Relaxed crystal structures

AuPb4 (Ccce), relaxed in r2SCAN:
{"group": "Ccce", "origin": 2, "cell": {"a": 6.963, "b": 12.187, "c": 6.868}, "sites": [["Au", "4a", 0, 0.25, 0.25], ["Pb", "16i", 0.1641, 0.1248, 0.5815]]}

AuGe4 (Ccce), relaxed in r2SCAN:
{"group": "Ccce", "origin": 2, "cell": {"a": 5.963, "b": 10.729, "c": 5.951}, "sites": [["Au", "4a", 0, 0.25, 0.25], ["Ge", "16i", 0.1593, 0.1108, 0.5964]]}

AgPb4 (Ccce), relaxed in r2SCAN:
{"group": "Ccce", "origin": 2, "cell": {"a": 6.972, "b": 12.164, "c": 6.866}, "sites": [["Ag", "4a", 0, 0.25, 0.25], ["Pb", "16i", 0.1644, 0.1236, 0.5794]]}

AgSn4 (Ccce), relaxed in r2SCAN:
{"group": "Ccce", "origin": 2, "cell": {"a": 6.595, "b": 11.834, "c": 6.577}, "sites": [["Ag", "4a", 0, 0.25, 0.25], ["Sn", "16i", 0.1636, 0.1183, 0.5824]]}
